Relaxed surfaces of As2S6Ge2ClF (P-1)

Miller indices refer to the conventional cell with roughly a = 6.0 Å, b = 6.1 Å, c = 18.5 Å, alpha = 81.0°, beta = 95.8°, gamma = 119.6°. A slab's termination, or an adsorbate's site, needn't be the most stable one. Unless it was free, the lattice is the bulk crystal's, which may come from another functional.

A (001) slab (4 As, 2 Cl, 2 F, 4 Ge and 12 S atoms), relaxed in r2SCAN+rVV10:
24
Lattice="6.0165 0 0 -2.9486 5.2821 0 0 0 30.7489" pbc="T T F"
Cl 4.355 0.142 6.686
F 1.278 2.049 7.174
Ge 4.271 0.174 8.803
Ge 1.258 1.972 8.893
S 2.209 0.125 9.604
S -0.802 1.977 9.668
S 2.306 3.71 9.75
S 0.061 3.668 12.81
S 0.316 0.31 12.999
S 3.333 1.752 12.969
As 2.286 0.097 14.102
As -0.729 1.987 14.1
As 4.547 0.091 16.649
As 1.533 1.981 16.647
S 3.503 1.769 17.75
S 0.486 0.326 17.78
S 0.809 3.693 17.939
S -1.436 3.65 20.999
S 4.621 0.101 21.081
S 1.609 1.953 21.145
Ge 2.561 0.106 21.855
Ge -0.453 1.904 21.946
F 2.54 0.029 23.575
Cl -0.536 1.936 24.063
